Relaxed structures from a DFT study of the reaction SiMe3(NMe2) → SiMe3* + NMe2* (dissociative adsorption) on bare InP(110)

They can include metastable forms and reference structures, such as a clean host or a free molecule. Learned potentials proposed many of the starting structures, and made any amorphous part.

A slab (30 In and 30 P atoms), relaxed in r2SCAN+rVV10 with the first 24 atoms held:
60
Lattice="12.4857 0 0 0 11.7716 0 0 0 27.5" pbc="T T F"
P 2.082 1.655 6
P 6.243 1.657 6.001
P 10.404 1.655 6
P 2.081 7.543 6.002
P 6.243 7.545 6.001
P 10.405 7.543 6.002
In 0 0.414 6.651
In 4.163 0.413 6.651
In 8.323 0.413 6.651
In 0 6.3 6.651
In 4.162 6.301 6.651
In 8.323 6.301 6.651
In 2.083 2.927 8.23
In 6.243 2.928 8.231
In 10.403 2.927 8.23
In 2.08 8.813 8.234
In 6.243 8.815 8.232
In 10.406 8.813 8.234
P 0 4.403 8.308
P 4.162 4.407 8.311
P 8.323 4.407 8.311
P 0 10.293 8.313
P 4.161 10.292 8.313
P 8.325 10.292 8.313
In 0.001 0.01 10.392
In 4.163 0.012 10.39
In 8.325 0.009 10.393
P 2.081 1.508 10.388
P 6.245 1.509 10.389
P 10.405 1.508 10.388
In 0 5.891 10.389
In 4.165 5.898 10.39
In 8.322 5.898 10.389
P 2.08 7.392 10.39
P 6.243 7.398 10.392
P 10.406 7.393 10.39
In 2.083 2.927 12.547
In 6.24 2.926 12.548
In 10.404 2.926 12.544
P 0 4.404 12.468
P 4.162 4.408 12.469
P 8.322 4.404 12.466
In 2.082 8.813 12.545
In 10.406 8.814 12.546
P 0.001 10.291 12.47
P 4.163 10.291 12.468
P 8.324 10.291 12.471
In 6.243 8.812 12.553
In -0.001 0.416 14.128
In 4.16 0.412 14.128
In 8.322 0.416 14.128
In 4.159 6.301 14.13
In 8.322 6.298 14.123
In 12.482 6.302 14.125
P 2.08 1.657 14.777
P 6.24 1.654 14.778
P 10.404 1.658 14.776
P 2.079 7.544 14.777
P 6.244 7.542 14.78
P 10.401 7.541 14.777

A slab (5 C, 15 H, 30 In, 1 N, 30 P and 1 Si atoms), relaxed in r2SCAN+rVV10 with the first 24 atoms held:
82
Lattice="12.4857 0 0 0 11.7716 0 0 0 27.5" pbc="T T F"
P 2.082 1.655 6
P 6.243 1.657 6.001
P 10.404 1.655 6
P 2.081 7.543 6.002
P 6.243 7.545 6.001
P 10.405 7.543 6.002
In 0 0.414 6.651
In 4.163 0.413 6.651
In 8.323 0.413 6.651
In 0 6.3 6.651
In 4.162 6.301 6.651
In 8.323 6.301 6.651
In 2.083 2.927 8.23
In 6.243 2.928 8.231
In 10.403 2.927 8.23
In 2.08 8.813 8.234
In 6.243 8.815 8.232
In 10.406 8.813 8.234
P 0 4.403 8.308
P 4.162 4.407 8.311
P 8.323 4.407 8.311
P 0 10.293 8.313
P 4.161 10.292 8.313
P 8.325 10.292 8.313
In 0.001 0.028 10.382
In 4.161 0.025 10.378
In 8.328 0.032 10.37
P 2.083 1.524 10.395
P 6.245 1.523 10.39
P 10.404 1.531 10.4
In 0 5.876 10.392
In 4.164 5.882 10.398
P 2.078 7.374 10.383
P 6.249 7.368 10.372
P 10.401 7.36 10.366
In 8.321 5.858 10.451
P 4.164 10.262 12.414
P 8.332 10.272 12.405
P 12.48 10.281 12.432
P 4.175 4.408 12.495
P 12.479 4.402 12.49
In 2.075 8.81 12.521
In 6.261 8.795 12.505
In 10.398 8.79 12.49
In 2.086 2.938 12.559
In 6.268 2.933 12.553
In 10.374 2.946 12.567
P 8.317 4.459 12.611
In 0.011 0.385 14.099
In 4.137 0.36 14.073
In 8.333 0.352 14.084
In 0.003 6.33 14.112
In 4.169 6.335 14.125
In 8.315 6.215 14.513
P 6.231 1.56 14.724
P 6.216 7.627 14.746
P 10.436 7.612 14.73
P 2.086 1.624 14.774
P 10.406 1.601 14.762
P 2.081 7.564 14.772
H 5.696 4.355 15.699
H 8.388 2.448 16.593
H 10.036 4.177 16.614
C 5.609 4.588 16.763
H 10.532 5.868 16.841
H 5.213 5.6 16.891
N 8.447 5.558 16.916
H 8.939 7.619 17.043
H 4.892 3.88 17.187
C 9.833 5.095 17.166
H 7.256 7.24 17.438
C 8.286 6.897 17.539
C 7.963 2.697 17.565
Si 7.243 4.405 17.636
H 7.181 1.964 17.775
H 10.003 4.915 18.235
H 8.75 2.581 18.315
H 8.555 6.863 18.6
C 6.995 4.842 19.438
H 6.483 5.795 19.585
H 6.377 4.063 19.894
H 7.935 4.871 19.994

A slab (5 C, 15 H, 30 In, 1 N, 30 P and 1 Si atoms), relaxed in r2SCAN+rVV10 with the first 24 atoms held:
82
Lattice="12.4857 0 0 0 11.7716 0 0 0 27.5" pbc="T T F"
P 2.082 1.655 6
P 6.243 1.657 6.001
P 10.404 1.655 6
P 2.081 7.543 6.002
P 6.243 7.545 6.001
P 10.405 7.543 6.002
In 0 0.414 6.651
In 4.163 0.413 6.651
In 8.323 0.413 6.651
In 0 6.3 6.651
In 4.162 6.301 6.651
In 8.323 6.301 6.651
In 2.083 2.927 8.23
In 6.243 2.928 8.231
In 10.403 2.927 8.23
In 2.08 8.813 8.234
In 6.243 8.815 8.232
In 10.406 8.813 8.234
P 0 4.403 8.308
P 4.162 4.407 8.311
P 8.323 4.407 8.311
P 0 10.293 8.313
P 4.161 10.292 8.313
P 8.325 10.292 8.313
In -0.001 0.01 10.394
In 4.164 0.008 10.397
In 8.325 0.007 10.394
P 2.082 1.504 10.382
P 6.245 1.506 10.392
P 10.403 1.507 10.391
In 4.169 5.902 10.383
In 8.322 5.895 10.392
In 12.479 5.897 10.382
P 2.08 7.389 10.386
P 6.246 7.401 10.393
P 10.402 7.398 10.395
P 4.169 4.399 12.449
In 2.082 2.931 12.526
P 8.323 4.399 12.468
P 12.479 4.399 12.451
In 2.081 8.817 12.532
P 0.004 10.301 12.472
P 4.159 10.298 12.481
P 8.326 10.292 12.479
In 6.243 2.914 12.557
In 10.402 2.915 12.554
In 6.24 8.82 12.551
In 10.413 8.82 12.553
In 8.319 0.415 14.142
In -0.001 6.286 14.108
In 4.175 6.284 14.106
In 8.332 6.296 14.121
In 0.001 0.381 14.193
In 4.142 0.393 14.183
P 2.074 1.698 14.75
P 6.235 1.65 14.793
P 10.399 1.656 14.787
P 2.088 7.518 14.751
P 6.248 7.533 14.777
P 10.414 7.535 14.784
H 0.691 10.003 15.726
H 3.9 10.666 16.24
C 0.331 10.502 16.632
H 0.587 11.567 16.63
H 11.732 10.392 16.704
H 4.194 8.267 16.966
C 3.593 10.839 17.304
H 2.97 11.735 17.321
H 0.818 7.344 17.584
N 2.907 9.697 17.833
C 3.756 8.53 17.939
H 4.519 11.056 17.851
Si 1.202 9.731 18.125
H 3.192 7.67 18.295
C 0.574 8.003 18.419
H 11.972 8.026 18.518
H 4.587 8.71 18.635
H 0.979 7.566 19.334
H 1.211 0.065 19.442
C 0.797 10.834 19.578
H 12.202 10.941 19.705
H 1.207 10.43 20.507

A slab (5 C, 15 H, 30 In, 1 N, 30 P and 1 Si atoms), relaxed in r2SCAN+rVV10 with the first 24 atoms held:
82
Lattice="12.4857 0 0 0 11.7716 0 0 0 27.5" pbc="T T F"
P 2.082 1.655 6
P 6.243 1.657 6.001
P 10.404 1.655 6
P 2.081 7.544 6.002
P 6.243 7.545 6.001
P 10.405 7.544 6.002
In 0 0.414 6.65
In 4.163 0.413 6.651
In 8.323 0.413 6.651
In 0 6.3 6.651
In 4.162 6.301 6.651
In 8.323 6.301 6.651
In 2.083 2.927 8.23
In 6.243 2.928 8.231
In 10.403 2.927 8.23
In 2.08 8.813 8.234
In 6.243 8.815 8.232
In 10.406 8.813 8.234
P 0 4.403 8.308
P 4.162 4.407 8.311
P 8.323 4.407 8.311
P 0 10.294 8.313
P 4.161 10.292 8.313
P 8.325 10.292 8.313
In 0.008 0.035 10.375
In 4.16 0.032 10.373
In 8.329 0.039 10.372
P 2.089 1.538 10.406
P 6.24 1.531 10.402
P 10.411 1.53 10.394
In 0 5.874 10.395
In 4.159 5.852 10.45
In 8.316 5.875 10.398
P 2.084 7.361 10.371
P 6.234 7.363 10.366
P 10.401 7.365 10.377
P 0.002 10.259 12.402
P 4.161 10.266 12.407
P 8.331 10.285 12.409
P 0.009 4.4 12.495
P 8.309 4.405 12.501
In 2.092 8.786 12.503
In 6.248 8.81 12.48
In 10.405 8.807 12.506
In 2.111 2.94 12.589
In 6.204 2.942 12.573
In 10.399 2.936 12.564
P 4.162 4.479 12.62
In 4.141 0.343 14.092
In 12.433 0.341 14.075
In 8.32 0.369 14.09
In 0.013 6.328 14.116
In 8.34 6.352 14.105
In 4.208 6.296 14.48
P 6.317 7.67 14.734
P 2.035 1.534 14.75
P 6.226 1.57 14.76
P 10.388 1.614 14.772
P 2.058 7.616 14.756
P 10.424 7.574 14.763
H 4.056 3.373 15.599
H 6.198 4.384 15.857
H 2.581 4.183 16.144
C 3.612 3.953 16.409
N 4.387 5.197 16.601
C 5.815 4.846 16.771
H 6.398 5.742 16.987
H 3.879 8.425 17.071
H 1.456 6.393 17.211
H 3.615 3.321 17.305
H 5.944 4.121 17.58
H 5.447 7.982 17.747
C 4.369 7.903 17.894
Si 3.791 6.144 18.033
C 1.937 6.018 18.116
H 1.599 4.997 18.301
H 4.118 8.427 18.821
H 1.588 6.637 18.947
H 4.317 4.282 19.618
C 4.512 5.356 19.568
H 5.588 5.51 19.656
H 4.044 5.81 20.445

A slab (5 C, 15 H, 30 In, 1 N, 30 P and 1 Si atoms), relaxed in r2SCAN+rVV10 with the first 24 atoms held:
82
Lattice="12.4857 0 0 0 11.7716 0 0 0 27.5" pbc="T T F"
P 2.082 1.655 6
P 6.243 1.657 6.001
P 10.404 1.655 6
P 2.081 7.543 6.002
P 6.243 7.545 6.001
P 10.405 7.543 6.002
In 0 0.414 6.651
In 4.163 0.413 6.651
In 8.323 0.413 6.651
In 0 6.3 6.651
In 4.162 6.301 6.651
In 8.323 6.301 6.651
In 2.083 2.927 8.23
In 6.243 2.928 8.231
In 10.403 2.927 8.23
In 2.08 8.813 8.234
In 6.243 8.815 8.232
In 10.406 8.813 8.234
P 0 4.403 8.308
P 4.162 4.407 8.311
P 8.323 4.407 8.311
P 0 10.293 8.313
P 4.161 10.292 8.313
P 8.325 10.292 8.313
In 0.004 0.021 10.381
In 4.165 0.018 10.388
In 8.325 0.008 10.389
P 2.087 1.518 10.393
P 6.248 1.512 10.392
P 10.401 1.506 10.383
In 4.171 5.87 10.432
In 8.314 5.884 10.397
In 12.477 5.895 10.379
P 2.085 7.374 10.382
P 6.238 7.382 10.373
P 10.395 7.384 10.39
P 12.482 4.36 12.43
P 12.475 10.281 12.44
In 6.207 2.942 12.543
In 10.376 2.912 12.542
P 8.312 4.41 12.488
P 4.174 4.468 12.547
In 6.233 8.768 12.532
In 10.391 8.819 12.53
In 2.098 8.853 12.473
P 4.181 10.297 12.474
P 8.305 10.285 12.456
In 2.135 2.946 12.551
In 4.153 0.428 14.127
In 8.292 0.403 14.118
In 12.445 0.401 14.098
In 12.359 6.212 14.089
In 8.31 6.316 14.143
P 2.121 7.285 14.516
In 4.403 5.966 14.648
P 2.043 1.63 14.741
P 10.377 1.643 14.775
P 6.229 1.664 14.782
P 6.308 7.631 14.782
P 10.401 7.551 14.788
H 1.308 10.625 15.704
H 12.311 9.611 15.791
H 2.401 4.291 16.324
H 4.073 9.556 16.286
C 0.765 9.872 16.285
Si 1.884 8.381 16.491
N 4.27 5.215 16.585
H 3.704 3.156 16.688
C 3.326 4.171 16.897
C 3.568 8.957 17.049
H 6.003 4.09 17.146
H 6.195 5.86 17.122
C 5.493 5.05 17.34
H 4.213 8.105 17.275
H 0.534 10.312 17.26
H 0.135 6.879 17.418
C 1.146 7.176 17.707
H 1.77 6.283 17.783
H 3.062 4.196 17.968
H 3.471 9.568 17.951
H 5.277 5.084 18.419
H 1.086 7.635 18.697

A slab (5 C, 15 H, 30 In, 1 N, 30 P and 1 Si atoms), relaxed in r2SCAN+rVV10 with the first 24 atoms held:
82
Lattice="12.4857 0 0 0 11.7716 0 0 0 27.5" pbc="T T F"
P 2.082 1.655 6
P 6.243 1.657 6.001
P 10.404 1.655 6
P 2.081 7.543 6.002
P 6.243 7.545 6.001
P 10.405 7.543 6.002
In 0 0.414 6.651
In 4.163 0.413 6.651
In 8.323 0.413 6.651
In 0 6.3 6.651
In 4.162 6.301 6.651
In 8.323 6.301 6.651
In 2.083 2.927 8.23
In 6.243 2.928 8.231
In 10.403 2.927 8.23
In 2.08 8.813 8.234
In 6.243 8.815 8.232
In 10.406 8.813 8.234
P 0 4.403 8.308
P 4.162 4.407 8.311
P 8.323 4.407 8.311
P 0 10.293 8.313
P 4.161 10.292 8.313
P 8.325 10.292 8.313
In 0.005 0.015 10.388
In 4.163 0.01 10.396
In 8.315 0.003 10.391
P 2.086 1.513 10.393
P 6.244 1.51 10.394
P 10.397 1.495 10.378
In 4.177 5.889 10.41
In 8.316 5.89 10.396
In 12.482 5.9 10.375
P 2.086 7.385 10.392
P 6.244 7.394 10.379
P 10.401 7.388 10.389
P 12.48 4.348 12.411
In 6.215 2.945 12.546
In 10.377 2.903 12.531
In 2.146 2.952 12.542
P 8.318 4.413 12.484
P 4.18 4.467 12.494
In 10.396 8.829 12.525
In 2.094 8.851 12.499
P 4.176 10.303 12.499
P 8.301 10.276 12.458
P 12.483 10.297 12.466
In 6.222 8.763 12.556
In 0.003 0.434 14.117
In 8.313 0.398 14.113
In 4.179 0.46 14.135
In 12.32 6.188 14.071
In 8.293 6.317 14.139
P 2.083 7.247 14.533
In 4.36 5.917 14.608
P 10.394 1.648 14.77
P 2.08 1.68 14.759
P 6.265 1.674 14.786
P 6.265 7.584 14.793
P 10.386 7.556 14.776
H 1.591 10.598 15.712
H 12.475 9.796 15.784
N 4.364 4.657 16.257
C 0.947 9.935 16.296
H 2.279 4.473 16.393
H 6.445 4.801 16.505
Si 1.778 8.273 16.538
H 4.13 9.082 16.689
C 3.171 4.405 17.023
C 5.539 4.62 17.093
H 12.128 7.237 17.252
C 3.462 8.483 17.312
H 0.756 10.416 17.259
H 3.182 3.389 17.446
H 3.946 7.515 17.466
H 5.655 3.628 17.553
H 1.007 6.173 17.649
C 0.675 7.211 17.609
H 3.047 5.102 17.874
H 5.52 5.361 17.913
H 3.37 8.973 18.286
H 0.682 7.602 18.631

A slab (5 C, 15 H, 30 In, 1 N, 30 P and 1 Si atoms), relaxed in r2SCAN+rVV10 with the first 24 atoms held:
82
Lattice="12.4857 0 0 0 11.7716 0 0 0 27.5" pbc="T T F"
P 2.082 1.655 6
P 6.243 1.657 6.001
P 10.404 1.655 6
P 2.081 7.543 6.002
P 6.243 7.545 6.001
P 10.405 7.543 6.002
In 0 0.414 6.651
In 4.163 0.413 6.651
In 8.323 0.413 6.651
In 0 6.3 6.651
In 4.162 6.301 6.651
In 8.323 6.301 6.651
In 2.083 2.927 8.23
In 6.243 2.928 8.231
In 10.403 2.927 8.23
In 2.08 8.813 8.234
In 6.243 8.815 8.232
In 10.406 8.813 8.234
P 0 4.403 8.308
P 4.162 4.407 8.311
P 8.323 4.407 8.311
P 0 10.293 8.313
P 4.161 10.292 8.313
P 8.325 10.292 8.313
In 0.008 0.027 10.376
In 4.165 0.025 10.381
In 8.326 0.012 10.388
P 2.087 1.527 10.401
P 6.249 1.516 10.394
P 10.404 1.511 10.386
In 4.17 5.864 10.435
In 8.313 5.883 10.397
In 12.477 5.891 10.385
P 2.085 7.368 10.378
P 6.236 7.379 10.373
P 10.395 7.382 10.39
P 12.481 10.28 12.429
In 10.381 2.92 12.544
P 0.001 4.374 12.452
P 8.308 4.406 12.487
In 2.104 8.843 12.468
In 6.231 8.771 12.528
In 10.393 8.821 12.527
P 4.18 10.298 12.453
P 8.307 10.284 12.452
In 2.13 2.941 12.572
In 6.202 2.937 12.552
P 4.169 4.466 12.554
In 4.151 0.408 14.135
In 8.294 0.399 14.116
In 12.45 0.401 14.091
In 12.358 6.23 14.113
In 8.315 6.316 14.132
P 2.126 7.298 14.538
In 4.412 5.969 14.65
P 2.045 1.61 14.762
P 10.38 1.639 14.77
P 6.227 1.65 14.784
P 6.316 7.632 14.778
P 10.391 7.563 14.793
H 0.167 9.855 15.323
H 3.87 9.916 15.501
H 2.374 4.397 16.366
Si 1.996 8.573 16.416
C 0.508 9.723 16.353
C 3.585 9.565 16.497
N 4.312 5.179 16.57
H 3.599 3.172 16.708
H 0.765 10.696 16.782
C 3.301 4.213 16.918
H 4.416 8.95 16.851
H 12.148 9.311 16.905
H 6.3 5.674 17.029
H 5.963 3.927 17.1
H 3.477 10.426 17.162
C 5.543 4.93 17.29
H 0.971 6.828 17.853
H 2.745 6.753 17.879
C 1.885 7.427 17.879
H 3.064 4.267 17.993
H 5.37 5.005 18.374
H 1.884 8.002 18.809

A slab (5 C, 15 H, 30 In, 1 N, 30 P and 1 Si atoms), relaxed in r2SCAN+rVV10 with the first 24 atoms held:
82
Lattice="12.4857 0 0 0 11.7716 0 0 0 27.5" pbc="T T F"
P 2.082 1.655 6
P 6.243 1.657 6.001
P 10.404 1.655 6
P 2.081 7.544 6.002
P 6.243 7.545 6.001
P 10.405 7.544 6.002
In 0 0.414 6.65
In 4.163 0.413 6.651
In 8.323 0.413 6.651
In 0 6.3 6.651
In 4.162 6.301 6.651
In 8.323 6.301 6.651
In 2.083 2.927 8.23
In 6.243 2.928 8.231
In 10.403 2.927 8.23
In 2.08 8.813 8.234
In 6.243 8.815 8.232
In 10.406 8.813 8.234
P 0 4.403 8.308
P 4.162 4.407 8.311
P 8.323 4.407 8.311
P 0 10.294 8.313
P 4.161 10.292 8.313
P 8.325 10.292 8.313
In 0.006 0.021 10.382
In 4.167 0.018 10.388
In 8.325 0.008 10.389
P 2.088 1.519 10.394
P 6.249 1.512 10.392
P 10.403 1.506 10.382
In 4.171 5.87 10.432
In 8.314 5.884 10.397
In 12.478 5.895 10.38
P 2.086 7.374 10.382
P 6.238 7.382 10.373
P 10.395 7.384 10.39
P 12.484 4.361 12.432
P 12.477 10.281 12.441
In 6.208 2.942 12.542
In 10.379 2.912 12.541
P 8.313 4.409 12.488
P 4.175 4.468 12.547
In 6.234 8.768 12.533
In 10.393 8.819 12.53
In 2.099 8.854 12.473
P 4.182 10.297 12.473
P 8.307 10.285 12.456
In 2.137 2.945 12.551
In 4.155 0.428 14.126
In 8.294 0.403 14.117
In 12.446 0.402 14.098
In 12.362 6.213 14.09
In 8.313 6.314 14.141
P 2.124 7.285 14.515
In 4.405 5.965 14.648
P 2.045 1.629 14.742
P 10.378 1.643 14.774
P 6.231 1.664 14.782
P 6.31 7.629 14.781
P 10.402 7.552 14.788
H 1.303 10.63 15.727
H 12.312 9.607 15.796
H 2.411 4.279 16.324
H 4.069 9.57 16.281
C 0.763 9.866 16.297
Si 1.89 8.38 16.491
N 4.272 5.218 16.587
H 3.725 3.153 16.681
C 3.337 4.164 16.895
C 3.573 8.963 17.043
H 6.193 5.875 17.126
H 6.011 4.104 17.155
C 5.495 5.061 17.345
H 4.225 8.113 17.257
H 0.525 10.293 17.275
H 0.156 6.862 17.425
C 1.167 7.167 17.709
H 1.799 6.279 17.778
H 3.074 4.181 17.966
H 3.479 9.566 17.95
H 5.277 5.099 18.424
H 1.109 7.622 18.702
